Relaxed point defects in Ba2LuNbO6 (Fm-3m)

Each is one defect in a periodic cell, named by the atoms that it adds and removes. Nearby atoms may have rearranged, and its site needn't be the most stable one. Unless it was free, the lattice is the bulk crystal's, which may come from another functional.

Ba in place of one O atom (Ba13Lu6Nb6O35, charge +4), loosely relaxed in r2SCAN:
60
Lattice="8.3859 4.1929 -4.1929 4.1929 -8.3859 -4.1929 -4.1929 -4.1929 -8.3859" pbc="T T T"
Ba 6.2 -6.199 -14.638
O 6.4 -8.536 -12.627
Lu 4.226 -8.372 -12.571
O 2.047 -8.232 -12.579
O 8.217 -6.36 -12.639
O 4.408 -6.142 -12.582
Nb 4.179 -4.149 -12.573
O 6.193 -3.695 -12.618
O 3.895 -2.108 -12.574
O -0.034 -8.401 -10.614
O 4.257 -4.192 -10.56
Ba 2.142 -6.36 -10.534
Ba 6.308 -6.317 -10.484
Ba 2.201 -2.019 -10.498
O 4.342 -0.091 -10.478
Ba 2.089 -10.414 -10.376
O 4.18 -8.33 -10.367
O 8.294 -4.202 -10.355
O -0.249 -4.221 -10.256
Ba 6.215 -2.334 -9.914
Lu 8.329 -0.07 -8.475
Nb 4.196 -8.4 -8.374
Lu -0.022 -8.337 -8.377
O 0.297 -6.12 -8.434
Ba -2.161 -5.349 -8.446
Nb 0.366 -4.047 -8.398
Lu 12.194 -4.031 -8.389
O 2.165 -3.832 -8.374
O 10.257 -3.815 -8.406
Nb 4.198 0.041 -8.383
O 6.18 0.115 -8.367
O 2.193 -8.508 -8.282
O 4.035 -6.415 -8.314
O 8.605 -6.211 -8.323
O 6.368 -4.398 -8.307
Lu 4.249 -4.275 -8.341
Nb 8.34 -4.263 -8.328
O -0.247 -2.221 -8.347
O 8.159 -2.211 -8.282
O 4.297 -2.007 -8.25
O -0.312 -4.32 -6.558
O 4.189 0.077 -6.368
O 4.404 -8.498 -6.286
Ba 2.044 -6.309 -6.329
Ba 6.3 -6.28 -6.345
O 8.413 -4.244 -6.349
Ba 2.237 -1.96 -6.299
Ba 6.278 2.059 -6.337
O 4.206 -4.286 -6.2
Ba 6.301 -2.062 -6.199
O 8.389 0.027 -6.223
O 2.188 -4.398 -4.321
O 4.151 -2.214 -4.284
O 0.056 -2.044 -4.323
O 4.538 -6.258 -4.197
Nb 4.292 -4.269 -4.244
Lu 4.22 0.006 -4.156
O 2.021 0.056 -4.236
O 6.4 -0.131 -4.117
Ba 2.085 -2.394 -2.738

Ba in place of one O atom (Ba13Lu6Nb6O35, charge +3, atomic moments summing to 0.9 μB), loosely relaxed in r2SCAN:
60
Lattice="8.3859 4.1929 -4.1929 4.1929 -8.3859 -4.1929 -4.1929 -4.1929 -8.3859" pbc="T T T"
Ba 6.214 -6.205 -14.651
O 6.393 -8.5 -12.63
Lu 4.215 -8.304 -12.564
O 8.225 -6.36 -12.625
O 4.424 -6.108 -12.602
Nb 4.168 -4.131 -12.578
O 6.183 -3.724 -12.614
O 2.038 -8.203 -12.528
O 3.87 -2.118 -12.532
O -0.079 -8.426 -10.62
O 4.24 -4.202 -10.56
Ba 2.112 -6.311 -10.464
Ba 6.307 -6.317 -10.481
Ba 2.173 -2.054 -10.454
O 4.33 -0.073 -10.452
Ba 2.086 -10.381 -10.383
O 4.198 -8.273 -10.363
O 8.326 -4.215 -10.361
O -0.204 -4.149 -10.261
Ba 6.191 -2.338 -9.942
Ba -2.05 -5.367 -8.525
Lu 8.309 -0.075 -8.498
Nb 4.201 -8.396 -8.384
Lu -0.019 -8.322 -8.385
O 0.31 -6.186 -8.42
Lu 12.231 -4.077 -8.383
O 10.285 -3.827 -8.38
Nb 4.19 0.051 -8.387
O 2.205 -8.521 -8.293
O 4.116 -6.429 -8.281
O 8.608 -6.211 -8.33
O 6.39 -4.413 -8.343
Lu 4.255 -4.265 -8.344
Nb 8.355 -4.25 -8.339
O 2.189 -4.103 -8.299
Nb 0.315 -3.952 -8.342
O 8.154 -2.212 -8.303
O -0.196 -2.072 -8.286
O 4.263 -2.012 -8.274
O 6.169 0.101 -8.333
O -0.432 -4.295 -6.527
Ba 2.049 -6.302 -6.376
O 8.381 -4.223 -6.352
O 4.17 0.068 -6.364
O 4.383 -8.534 -6.3
Ba 6.313 -6.267 -6.345
Ba 2.229 -1.969 -6.338
Ba 6.273 2.055 -6.333
O 4.295 -4.268 -6.197
Ba 6.287 -2.051 -6.207
O 8.382 0.043 -6.234
O 2.184 -4.416 -4.37
O 0.052 -2.056 -4.375
O 4.137 -2.221 -4.277
O 4.55 -6.27 -4.212
Nb 4.298 -4.271 -4.246
O 2.028 0.015 -4.223
Lu 4.212 -0.002 -4.151
O 6.388 -0.151 -4.125
Ba 2.041 -2.426 -2.797

Ba in place of one Lu atom (Ba13Lu5Nb6O36, charge -1), loosely relaxed in r2SCAN:
60
Lattice="8.3859 4.1929 -4.1929 4.1929 -8.3859 -4.1929 -4.1929 -4.1929 -8.3859" pbc="T T T"
Ba 6.338 -6.252 -14.6
O 6.417 -8.476 -12.833
Lu 4.202 -8.397 -12.584
O 8.3 -6.37 -12.617
Nb 4.179 -4.265 -12.608
O 2.023 -8.166 -12.46
O 6.21 -4.131 -12.457
O 4.355 -6.257 -12.419
Ba 4.102 -0.131 -12.431
O -0.148 -8.233 -10.565
O 4.061 -3.966 -10.61
Ba 2.149 -10.44 -10.456
Ba 2.089 -6.298 -10.49
Ba 6.289 -6.301 -10.476
Ba 6.32 -2.208 -10.482
O 4.374 -8.532 -10.427
O 0.293 -4.255 -10.398
O 8.47 -4.279 -10.397
Ba 2.01 -2.183 -10.381
O 4.793 -0.073 -10.125
O -1.859 -4.302 -8.784
O 2.18 -8.49 -8.608
O 4.105 -6.362 -8.647
O 6.317 -4.32 -8.555
O -0.066 -2.19 -8.471
O 8.03 -2.166 -8.536
Lu 0.004 -8.389 -8.387
Nb 4.197 -8.37 -8.401
Nb -0.001 -4.221 -8.365
Lu 4.174 -4.203 -8.395
Nb 8.316 -4.176 -8.364
O 0.145 -6.207 -8.253
O 8.569 -6.173 -8.29
O 2.024 -4.062 -8.261
O 10.162 -3.705 -8.253
Nb 4.221 -0.014 -8.305
Lu 8.341 -0.032 -8.34
O 4.257 -2.013 -8.206
O 6.217 0.13 -7.927
O 3.943 -8.108 -6.521
O 8.154 -4.154 -6.376
O -0.175 -4.109 -6.371
Ba 2.05 -6.259 -6.27
Ba 6.248 -6.3 -6.255
Ba 2.095 -2.111 -6.265
Ba 6.279 -2.113 -6.274
O 3.982 0.117 -6.311
Ba 6.214 2.143 -6.32
O 4.288 -4.305 -6.207
O 8.581 -0.385 -6.223
O 8.294 1.763 -4.739
O 2.175 -4.306 -4.311
O 4.051 -2.15 -4.297
O 6.38 -0.192 -4.323
Nb 4.199 -4.167 -4.194
Lu 4.197 0.009 -4.163
O 0.088 -2.009 -4.071
O 4.472 -6.058 -4.029
O 2.005 0.113 -4.012
Ba 2.109 -2.142 -2.148

Lu in place of one O atom (Ba12Lu7Nb6O35, charge +1), loosely relaxed in r2SCAN:
60
Lattice="8.3859 4.1929 -4.1929 4.1929 -8.3859 -4.1929 -4.1929 -4.1929 -8.3859" pbc="T T T"
Ba 6.288 -6.222 -14.633
O 2.025 -8.293 -12.713
O 6.271 -3.989 -12.667
Lu 4.193 -8.316 -12.587
O 8.382 -6.354 -12.623
Nb 4.233 -4.119 -12.554
O 4.353 -2.063 -12.561
O 4.261 -6.119 -12.542
Lu 8.421 -4.19 -12.527
O 6.37 -8.352 -12.409
O 0.046 -8.278 -10.596
O 4.365 -4.106 -10.566
Ba 2.062 -6.279 -10.457
Ba 2.142 -2.017 -10.464
Ba 2.077 -10.45 -10.417
O 4.031 -8.385 -10.41
Ba 6.274 -6.284 -10.449
O 8.295 -4.391 -10.33
O 4.068 -0.007 -10.341
O -0.56 -4.596 -10.216
Ba 6.209 -2.165 -10.104
Lu -1.781 -5.858 -8.833
O 2.041 -4.223 -8.689
O -0.013 -2.088 -8.592
O 10.397 -4.234 -8.469
O 8.346 -2.204 -8.485
Nb 4.147 -8.341 -8.415
O 4.198 -6.368 -8.43
Lu 4.167 -4.21 -8.37
Lu 8.314 -0.067 -8.389
O 6.18 -0.02 -8.429
Nb 8.368 -4.228 -8.335
Lu 12.497 -4.109 -8.343
O 4.172 -1.996 -8.283
Nb 4.17 0.053 -8.337
O 2.182 -8.367 -8.242
O 6.37 -4.201 -8.238
Nb 0.095 -4.035 -8.218
O 8.371 -6.231 -8.12
O 0.117 -6.239 -8.007
O 4.373 -8.4 -6.373
O 8.542 -4.012 -6.367
Ba 2.14 -2.016 -6.416
Ba 2.093 -6.299 -6.256
Ba 6.279 -6.316 -6.287
O 0.096 -3.945 -6.32
O 4.299 0.115 -6.314
Ba 6.31 2.117 -6.265
O 4.09 -4.285 -6.214
Ba 6.279 -2.062 -6.235
O 8.323 0.026 -6.195
O 1.999 -0.035 -4.401
O 4.168 -2.186 -4.344
O -0.153 -2.023 -4.251
O 2.177 -4.391 -4.228
Nb 4.26 -4.225 -4.229
O 4.354 -6.199 -4.123
Lu 4.187 0.009 -4.134
O 6.388 0.068 -4.021
Ba 1.945 -2.275 -2.974

Lu in place of one O atom (Ba12Lu7Nb6O35, charge +3), loosely relaxed in r2SCAN:
60
Lattice="8.3859 4.1929 -4.1929 4.1929 -8.3859 -4.1929 -4.1929 -4.1929 -8.3859" pbc="T T T"
Ba 6.277 -6.213 -14.66
O 6.252 -3.882 -12.775
O 2.04 -8.278 -12.712
Lu 4.208 -8.297 -12.581
O 8.343 -6.353 -12.575
O 4.339 -6.103 -12.571
Nb 4.213 -4.147 -12.556
Lu 8.4 -4.196 -12.516
O 4.377 -2.061 -12.471
O 6.372 -8.419 -12.404
O 0.078 -8.317 -10.597
O 4.395 -4.179 -10.573
Ba 2.053 -6.311 -10.477
Ba 2.164 -1.99 -10.478
Ba 2.076 -10.453 -10.415
O 4.024 -8.334 -10.384
Ba 6.295 -6.318 -10.428
O 4.03 0.045 -10.354
O 8.244 -4.35 -10.328
O -0.57 -4.572 -10.166
Ba 6.215 -2.205 -10.121
Lu -1.865 -5.828 -8.845
O 2.005 -4.276 -8.695
O 10.384 -4.171 -8.51
O -0.106 -2.116 -8.537
O 6.165 -0.016 -8.482
Nb 4.157 -8.357 -8.396
Lu 4.172 -4.227 -8.374
Lu 12.447 -4.105 -8.354
O 8.321 -2.205 -8.442
Lu 8.3 -0.072 -8.4
Nb 4.17 0.052 -8.359
O 4.199 -6.393 -8.329
Nb 8.357 -4.232 -8.332
O 4.166 -2.003 -8.323
O 2.18 -8.332 -8.216
O 8.392 -6.224 -8.151
O 6.365 -4.199 -8.22
Nb 0.134 -3.966 -8.236
O -0.023 -6.191 -8.003
O 8.564 -4.067 -6.358
Ba 2.219 -1.995 -6.37
O 4.479 -8.502 -6.33
Ba 2.065 -6.283 -6.257
Ba 6.257 -6.319 -6.333
O 0.202 -3.947 -6.348
Ba 6.279 -2.077 -6.257
O 4.31 0.071 -6.319
Ba 6.285 2.114 -6.281
O 4.087 -4.223 -6.216
O 8.284 0.062 -6.199
O 2.001 -0.044 -4.389
O 4.194 -2.186 -4.3
O -0.155 -2.007 -4.262
O 4.403 -6.208 -4.174
O 2.199 -4.413 -4.231
Nb 4.283 -4.249 -4.239
Lu 4.2 0.006 -4.14
O 6.422 0.105 -4.015
Ba 1.97 -2.322 -2.975

Lu in place of one O atom (Ba12Lu7Nb6O35, charge +5), loosely relaxed in r2SCAN:
60
Lattice="8.3859 4.1929 -4.1929 4.1929 -8.3859 -4.1929 -4.1929 -4.1929 -8.3859" pbc="T T T"
Ba 6.276 -6.211 -14.69
O 6.309 -3.84 -12.668
O 2.037 -8.252 -12.609
Lu 4.226 -8.283 -12.588
O 8.307 -6.373 -12.571
O 4.393 -6.074 -12.606
O 6.395 -8.449 -12.529
Nb 4.194 -4.157 -12.544
O 4.435 -2.032 -12.466
O -0.023 -8.394 -10.609
O 4.311 -4.179 -10.573
Ba 2.111 -6.364 -10.478
Ba 6.314 -6.291 -10.463
Ba 2.227 -1.934 -10.495
Ba 2.066 -10.385 -10.421
O 4.14 -8.248 -10.408
O 4.223 0.013 -10.392
O 8.346 -4.291 -10.339
O -0.88 -4.417 -9.905
Ba 6.14 -2.26 -9.9
O 2.05 -4.061 -8.465
Lu 0.081 -8.434 -8.357
Nb 4.203 -8.373 -8.425
Lu -1.807 -5.949 -8.443
O 10.408 -4.144 -8.427
Lu 12.423 -4.092 -8.409
Nb 0.196 -3.972 -8.389
O 8.341 -2.2 -8.434
O -0.064 -2.118 -8.403
Lu 8.309 -0.053 -8.389
Nb 4.18 0.063 -8.387
O 2.227 -8.515 -8.332
O 4.104 -6.4 -8.327
O 0.278 -6.233 -8.339
O 6.384 -4.269 -8.269
Lu 4.2 -4.25 -8.336
Nb 8.385 -4.238 -8.336
O 4.201 -2.008 -8.285
O 6.176 0.01 -8.338
O 8.457 -6.218 -8.153
O -0.896 -4.389 -6.869
O 4.325 -8.503 -6.379
Ba 6.241 -6.225 -6.353
O 8.491 -4.084 -6.361
Ba 2.1 -6.366 -6.282
Ba 2.248 -1.959 -6.333
O 4.232 0.066 -6.321
Ba 6.29 2.093 -6.311
O 4.192 -4.178 -6.202
Ba 6.293 -2.08 -6.21
O 8.37 0.1 -6.223
O 0.052 -2.062 -4.46
O 2.166 -4.309 -4.357
O 2.029 0.021 -4.275
O 4.429 -6.209 -4.222
Nb 4.259 -4.217 -4.226
O 4.195 -2.155 -4.187
Lu 4.208 0.03 -4.232
O 6.44 0.11 -4.073
Ba 1.965 -2.279 -2.771

Lu in place of one O atom (Ba12Lu7Nb6O35, charge -1), loosely relaxed in r2SCAN:
60
Lattice="8.3859 4.1929 -4.1929 4.1929 -8.3859 -4.1929 -4.1929 -4.1929 -8.3859" pbc="T T T"
Ba 6.277 -6.241 -14.648
O 8.369 -6.383 -12.72
O 4.064 -2.055 -12.69
O 6.345 -8.512 -12.624
Lu 4.172 -8.383 -12.568
Nb 4.221 -4.181 -12.568
Lu 6.22 -2.097 -12.59
O 2.007 -8.239 -12.516
O 4.202 -6.236 -12.458
O 6.305 -4.337 -12.477
O -0.07 -8.226 -10.602
O 4.166 -3.991 -10.56
Ba 2.079 -6.216 -10.477
Ba 6.262 -6.237 -10.481
O 0.134 -4.283 -10.468
Ba 2.082 -2.127 -10.501
Ba 2.135 -10.501 -10.436
O 4.263 -8.534 -10.408
O 8.521 -4.276 -10.365
O 4.22 -0.078 -10.353
Ba 6.27 -1.984 -9.848
O 4.149 -6.34 -8.604
O 2.198 -8.422 -8.517
O -0.33 -2.207 -8.484
Lu 0.06 -8.434 -8.386
Nb 4.173 -8.322 -8.411
O 6.39 -4.251 -8.427
Nb -0.187 -4.191 -8.412
Lu 4.137 -4.192 -8.373
Nb 8.42 -4.198 -8.361
O 8.379 -2.158 -8.383
Nb 4.138 0.046 -8.359
O 0.011 -6.273 -8.283
O 8.462 -6.179 -8.258
O 1.991 -4.19 -8.334
O 10.413 -4.122 -8.253
O 4.255 -2.001 -8.164
O 6.219 0.064 -8.225
O 4.053 -8.161 -6.417
Ba 6.293 -6.276 -6.371
O 8.325 -4.107 -6.354
Ba 2.044 -2.144 -6.403
O 4.083 0.247 -6.387
Ba 2.01 -6.206 -6.333
O -0.003 -4.072 -6.322
Ba 6.348 2.106 -6.271
O 4.261 -4.391 -6.211
Ba 6.34 -2.072 -6.19
O 8.53 -0.05 -6.183
O 4.136 -2.157 -4.464
O 2.212 -4.282 -4.278
O 6.368 -0.018 -4.318
Lu 4.164 -8.278 -4.194
Nb 4.246 -4.21 -4.22
Lu 0.041 -4.148 -4.169
O 2.011 0.136 -4.182
Lu 4.244 0.059 -4.245
O 0.06 -1.974 -4.087
O 4.358 -6.175 -4.042
Ba 2.277 -2.001 -2.721

Lu in place of one O atom (Ba12Lu7Nb6O35, charge +2, atomic moments summing to 0.9 μB), relaxed in r2SCAN:
60
Lattice="8.3859 4.1929 -4.1929 4.1929 -8.3859 -4.1929 -4.1929 -4.1929 -8.3859" pbc="T T T"
Ba 6.285 -6.225 -14.649
O 2.025 -8.295 -12.701
O 6.258 -3.922 -12.71
Lu 4.199 -8.309 -12.583
O 8.375 -6.356 -12.617
Nb 4.221 -4.136 -12.555
O 4.384 -2.074 -12.589
O 4.311 -6.101 -12.546
Lu 8.407 -4.199 -12.522
O 6.375 -8.364 -12.413
O 0.044 -8.281 -10.593
O 4.373 -4.12 -10.572
Ba 2.06 -6.294 -10.459
Ba 2.147 -2.005 -10.463
Ba 2.076 -10.452 -10.42
O 4.03 -8.368 -10.4
Ba 6.283 -6.301 -10.439
O 8.282 -4.392 -10.329
O 4.06 -0.01 -10.346
O -0.551 -4.589 -10.214
Ba 6.198 -2.185 -10.107
Lu -1.779 -5.823 -8.827
O 2.041 -4.227 -8.713
O -0.003 -2.079 -8.577
O 10.389 -4.213 -8.473
O 8.337 -2.212 -8.484
Nb 4.15 -8.347 -8.405
O 4.207 -6.382 -8.404
Lu 4.167 -4.216 -8.37
Lu 8.299 -0.079 -8.399
O 6.169 -0.03 -8.441
Nb 8.364 -4.233 -8.335
Lu 12.482 -4.117 -8.343
O 4.171 -1.998 -8.287
Nb 4.168 0.051 -8.341
O 2.18 -8.338 -8.245
O 6.37 -4.201 -8.237
Nb 0.125 -4.005 -8.224
O 8.364 -6.23 -8.121
O 0.067 -6.224 -7.979
O 4.395 -8.415 -6.361
O 8.535 -4.02 -6.364
Ba 2.166 -2.002 -6.398
Ba 6.272 -6.318 -6.285
O 0.13 -3.934 -6.33
O 4.295 0.104 -6.313
Ba 6.3 2.108 -6.27
Ba 2.089 -6.302 -6.248
O 4.094 -4.272 -6.214
Ba 6.273 -2.067 -6.245
O 8.31 0.017 -6.203
O 1.991 -0.054 -4.394
O 4.173 -2.19 -4.327
O 2.182 -4.39 -4.241
Nb 4.265 -4.235 -4.231
O -0.163 -2.011 -4.248
O 4.345 -6.203 -4.124
Lu 4.185 0.003 -4.125
O 6.41 0.095 -4.025
Ba 1.94 -2.31 -2.963

Lu in place of one O atom (Ba12Lu7Nb6O35, charge +4, atomic moments summing to 0.6 μB), loosely relaxed in r2SCAN:
60
Lattice="8.3859 4.1929 -4.1929 4.1929 -8.3859 -4.1929 -4.1929 -4.1929 -8.3859" pbc="T T T"
Ba 6.317 -6.21 -14.639
O 2.06 -8.321 -12.601
O 8.392 -6.34 -12.558
O 4.323 -6.116 -12.579
O 6.271 -3.962 -12.63
Lu -0.013 -12.481 -12.507
Lu 4.25 -8.307 -12.545
Nb 4.203 -4.18 -12.503
Lu 8.455 -4.202 -12.478
O 6.415 -8.383 -12.387
O 4.375 -2.102 -12.438
O 0 -8.247 -10.566
Ba 2.087 -6.307 -10.465
O 4.322 -4.213 -10.53
Ba 2.223 -1.959 -10.464
Ba 2.072 -10.4 -10.415
O 4.074 -8.218 -10.365
Ba 6.34 -6.286 -10.429
O 8.337 -4.339 -10.297
O 4.018 0.067 -10.327
O -0.472 -4.629 -10.158
Ba 6.246 -2.217 -10.051
Lu -1.907 -6.009 -8.802
O 6.22 0.001 -8.525
Nb 4.196 -8.334 -8.407
O 10.442 -4.195 -8.438
Nb 0.144 -4.029 -8.368
O 8.381 -2.189 -8.422
O 4.222 -6.385 -8.251
O 2.027 -4.213 -8.333
Lu 4.237 -4.215 -8.331
Nb 8.436 -4.228 -8.307
O 0.026 -2.143 -8.277
O 4.211 -1.993 -8.316
Lu 8.336 -0.053 -8.301
Nb 4.215 0.07 -8.349
O 2.228 -8.368 -8.22
O 6.415 -4.218 -8.225
O 8.435 -6.218 -8.125
O -0.008 -6.164 -7.936
O -1.944 -4.172 -7.842
Ba 2.261 -1.993 -6.399
O 4.49 -8.573 -6.348
Ba 6.287 -6.282 -6.298
O 8.555 -4.106 -6.318
O 4.373 0.08 -6.322
Ba 2.144 -6.324 -6.221
O 4.237 -4.188 -6.186
Ba 6.315 -2.105 -6.229
O 8.344 0.098 -6.192
Ba 6.346 2.143 -6.244
O 2.179 -4.31 -4.36
O -0.034 -2.039 -4.447
O 2.047 0.004 -4.37
O 4.257 -2.161 -4.292
O 4.308 -6.173 -4.169
Nb 4.295 -4.216 -4.217
Lu 4.243 0.031 -4.179
O 6.44 0.092 -4.006
Ba 2.022 -2.232 -3.023

Lu in place of one Ba atom (Ba11Lu7Nb6O36, charge +1), loosely relaxed in r2SCAN:
60
Lattice="8.3859 4.1929 -4.1929 4.1929 -8.3859 -4.1929 -4.1929 -4.1929 -8.3859" pbc="T T T"
Ba 6.297 -6.312 -14.676
O 6.396 -8.601 -12.56
Lu 4.208 -8.405 -12.578
O 1.995 -8.175 -12.606
O 8.068 -6.378 -12.577
Nb 4.197 -4.191 -12.567
O 6.199 -4.028 -12.595
O 4.013 -2.196 -12.616
O 4.355 -6.216 -12.532
O -0.088 -8.289 -10.586
O 4.196 -4.167 -10.567
Ba 2.077 -6.299 -10.527
Ba 6.31 -6.267 -10.506
Ba 2.126 -2.087 -10.524
Ba 6.285 -2.096 -10.514
O 4.111 -8.551 -10.408
O 8.42 -4.211 -10.419
O -0.007 -4.076 -10.369
O 4.102 -0.083 -10.414
O 2.192 -8.833 -8.627
O 6.213 0.48 -8.644
O -2.019 -4.471 -8.488
Lu 0.037 -8.423 -8.424
Nb 4.205 -8.325 -8.362
O 3.911 -6.404 -8.448
O 8.548 -6.207 -8.414
O 6.369 -4.409 -8.403
Lu -4.17 -4.184 -8.363
Nb -0.029 -4.196 -8.388
Lu 4.187 -4.155 -8.386
Nb 8.379 -4.22 -8.404
O 10.378 -4.019 -8.385
O 1.962 -3.92 -8.359
O 8.165 -2.207 -8.412
O 4.477 -1.972 -8.359
Nb 4.217 0.048 -8.44
O 0.219 -6.17 -8.316
Lu 8.401 -0.066 -8.345
O -0.439 -2.175 -8.135
O 4.069 -8.42 -6.424
O 8.378 -4.259 -6.377
O 4.304 0.013 -6.413
O -0.132 -4.066 -6.344
Ba 2.216 -2.094 -6.286
Ba 6.276 2.085 -6.287
Ba 2.098 -6.253 -6.225
Ba 6.307 -6.253 -6.233
O 4.184 -4.199 -6.207
Ba 6.296 -2.126 -6.247
O 8.33 -0.025 -6.201
Lu -1.358 -2.098 -5.987
O 0.149 -2.049 -4.337
O 4.334 -6.199 -4.218
O 2.17 -4.361 -4.23
Nb 4.226 -4.227 -4.162
O 4.025 -2.173 -4.211
O 6.376 -0.177 -4.153
Lu 4.206 0.004 -4.206
O 1.965 0.156 -4.223
Ba 2.088 -2.145 -2.126

Lu in place of one Nb atom (Ba12Lu7Nb5O36, charge -1, atomic moments summing to 0.9 μB), loosely relaxed in r2SCAN:
60
Lattice="8.3859 4.1929 -4.1929 4.1929 -8.3859 -4.1929 -4.1929 -4.1929 -8.3859" pbc="T T T"
Ba 6.28 -6.298 -14.683
O 2.001 -8.373 -12.584
Lu 4.189 -8.391 -12.605
O 6.379 -8.408 -12.608
O 8.337 -6.373 -12.575
O 4.205 -6.196 -12.593
Nb 4.193 -4.193 -12.577
O 6.192 -4.181 -12.564
Lu 8.35 -4.191 -12.579
O 4.18 -2.191 -12.562
Lu 4.199 0.004 -12.547
O -0.036 -8.375 -10.565
O 4.185 -4.175 -10.574
Ba 2.134 -10.468 -10.457
O 4.2 -8.382 -10.509
Ba 2.126 -6.316 -10.452
Ba 2.106 -2.089 -10.469
Ba 6.281 -2.081 -10.474
Ba 6.245 -6.32 -10.449
O 0.033 -4.202 -10.395
O 8.37 -4.191 -10.397
O 4.216 0.002 -10.37
O 2.065 -8.431 -8.395
Lu 4.193 -8.386 -8.383
O 4.165 -6.262 -8.392
O 0.004 -6.207 -8.389
O 8.429 -6.206 -8.386
O -2.001 -4.21 -8.379
Nb 0.002 -4.198 -8.387
O 2.004 -4.15 -8.37
Lu 4.189 -4.168 -8.38
O 6.378 -4.185 -8.392
Nb 8.387 -4.206 -8.395
O -0.032 -2.194 -8.415
O 8.38 -2.204 -8.387
O 4.201 -1.989 -8.381
Nb 4.193 0.012 -8.371
O 6.2 -0.005 -8.375
Lu 8.389 -0.026 -8.388
O 10.394 -4.174 -8.35
O 0.001 -4.221 -6.383
O 8.363 -4.197 -6.396
O 4.211 -0.003 -6.369
O 4.181 -8.386 -6.258
Ba 2.137 -6.312 -6.31
Ba 6.251 -6.308 -6.31
Ba 2.056 -2.073 -6.265
Ba 6.301 -2.108 -6.293
Ba 6.334 2.125 -6.317
O 4.192 -4.164 -6.191
O 8.397 -0.018 -6.194
O 4.224 -6.193 -4.157
O 2.189 -4.235 -4.207
Nb 4.192 -4.188 -4.187
O 4.193 -2.18 -4.186
O 0.029 -2.125 -4.181
O 2.128 0.037 -4.184
Lu 4.229 -0.001 -4.187
O 6.386 -0.01 -4.201
Ba 2.068 -2.066 -2.12

Nb in place of one O atom (Ba12Lu6Nb7O35, charge +1), loosely relaxed in r2SCAN:
60
Lattice="8.3859 4.1929 -4.1929 4.1929 -8.3859 -4.1929 -4.1929 -4.1929 -8.3859" pbc="T T T"
Ba 6.229 -6.285 -14.674
O 6.405 -8.533 -12.867
Lu 4.167 -8.438 -12.58
O 8.186 -6.392 -12.567
O 4.322 -6.234 -12.594
Nb 4.153 -4.244 -12.613
O 4.027 -2.212 -12.582
O 2.012 -8.165 -12.493
Lu 8.255 -4.199 -12.507
O 6.148 -4.084 -12.484
O -0.135 -8.421 -10.57
O 0.167 -4.327 -10.576
O 4.044 -4.234 -10.606
Ba 2.133 -6.309 -10.526
Ba 6.261 -6.321 -10.502
Ba 2.034 -2.19 -10.501
Ba 6.254 -2.202 -10.484
O 4.733 0.091 -10.501
O 4.213 -8.407 -10.373
O 8.427 -4.224 -10.378
Ba 1.912 -10.007 -9.87
Nb 0.067 -4.397 -8.624
O 0.083 -6.324 -8.472
O 6.371 -4.312 -8.497
O -0.144 -2.231 -8.476
O 4.339 -2.01 -8.488
O 4.177 -6.37 -8.427
O 8.506 -6.23 -8.414
Lu 12.454 -4.268 -8.429
Lu 4.169 -4.196 -8.407
Nb 8.345 -4.204 -8.387
O 8.237 -2.198 -8.421
Nb 4.207 -0.036 -8.442
Lu 8.348 -0.011 -8.427
Nb 4.252 -8.343 -8.333
O 2.057 -4.033 -8.253
O 10.387 -4.042 -8.29
O 2.198 -8.285 -8.175
O 6.191 0.159 -8.17
Nb -1.754 -3.269 -7.57
O 4.019 -0.064 -6.48
O 4.241 -8.387 -6.35
Ba 2.049 -6.279 -6.353
Ba 6.302 -6.283 -6.44
O -0.196 -4.19 -6.444
O 8.257 -4.206 -6.394
Ba 2.013 -2.157 -6.329
Ba 6.283 -2.141 -6.329
O 4.291 -4.304 -6.208
O 8.518 -0.026 -6.229
Ba 6.269 2.07 -6.237
O 6.366 -0.158 -4.405
O 2.211 -4.446 -4.3
O 4.036 -2.271 -4.279
Lu 4.189 -0.065 -4.308
Nb 4.234 -4.245 -4.217
O 0.061 -1.995 -4.173
O 2.029 0.077 -4.16
O 4.745 -6.316 -4.143
Ba 2.069 -2.18 -2.168

Nb in place of one O atom (Ba12Lu6Nb7O35, charge +3, atomic moments summing to 1.8 μB), loosely relaxed in r2SCAN:
60
Lattice="8.3859 4.1929 -4.1929 4.1929 -8.3859 -4.1929 -4.1929 -4.1929 -8.3859" pbc="T T T"
Ba 6.27 -6.267 -14.711
O 4.317 -6.097 -12.666
O 6.349 -8.351 -12.64
Lu 4.187 -8.349 -12.58
Nb 4.242 -4.155 -12.582
O 6.268 -3.876 -12.617
O 2.021 -8.265 -12.528
O 8.316 -6.355 -12.49
O 4.536 -2.036 -12.412
O -0.09 -8.537 -10.626
O 4.163 -4.218 -10.565
Ba 2.049 -10.458 -10.455
Ba 2.125 -6.33 -10.519
O 0.152 -3.887 -10.451
Ba 2.209 -1.988 -10.543
O 4.253 -8.23 -10.41
Ba 6.294 -6.283 -10.443
O 8.374 -4.048 -10.376
O 4.279 0.075 -10.392
Ba 6.105 -2.298 -9.65
O 0.064 -6.213 -8.794
Nb 0.113 -4.014 -8.555
O 2.184 -8.421 -8.467
O 8.447 -6.191 -8.537
Lu 0.027 -8.407 -8.414
Nb 4.182 -8.386 -8.428
Nb 8.405 -4.254 -8.356
Lu 8.331 -0.033 -8.417
Nb 4.124 0.057 -8.372
O 4.123 -6.403 -8.294
O 6.367 -4.363 -8.28
Lu 4.095 -4.271 -8.315
O 10.42 -4.197 -8.348
O 3.996 -2.01 -8.332
O 6.155 -0.015 -8.264
O -0.139 -2.153 -8.186
O 8.352 -2.21 -8.227
O 1.964 -4.299 -8.065
Nb -1.756 -5.845 -7.992
O -0.656 -4.618 -6.652
O 4.152 -8.521 -6.416
Ba 6.259 -6.251 -6.365
O 8.409 -4.328 -6.365
O 4.136 -0.022 -6.375
Ba 6.282 2.091 -6.354
Ba 2.04 -6.351 -6.289
Ba 2.159 -2.012 -6.296
O 4.3 -4.109 -6.196
Ba 6.275 -2.077 -6.164
O 8.445 0.152 -6.236
O 2.163 -4.244 -4.381
O 0.006 -2.042 -4.416
Lu 4.123 -8.306 -4.252
O 4.347 -6.201 -4.33
O 6.474 0.182 -4.262
Nb 4.215 -4.205 -4.223
O 2.022 0.038 -4.174
Lu 4.226 0.035 -4.231
O 4.215 -2.159 -4.139
Ba 2.046 -2.171 -2.535
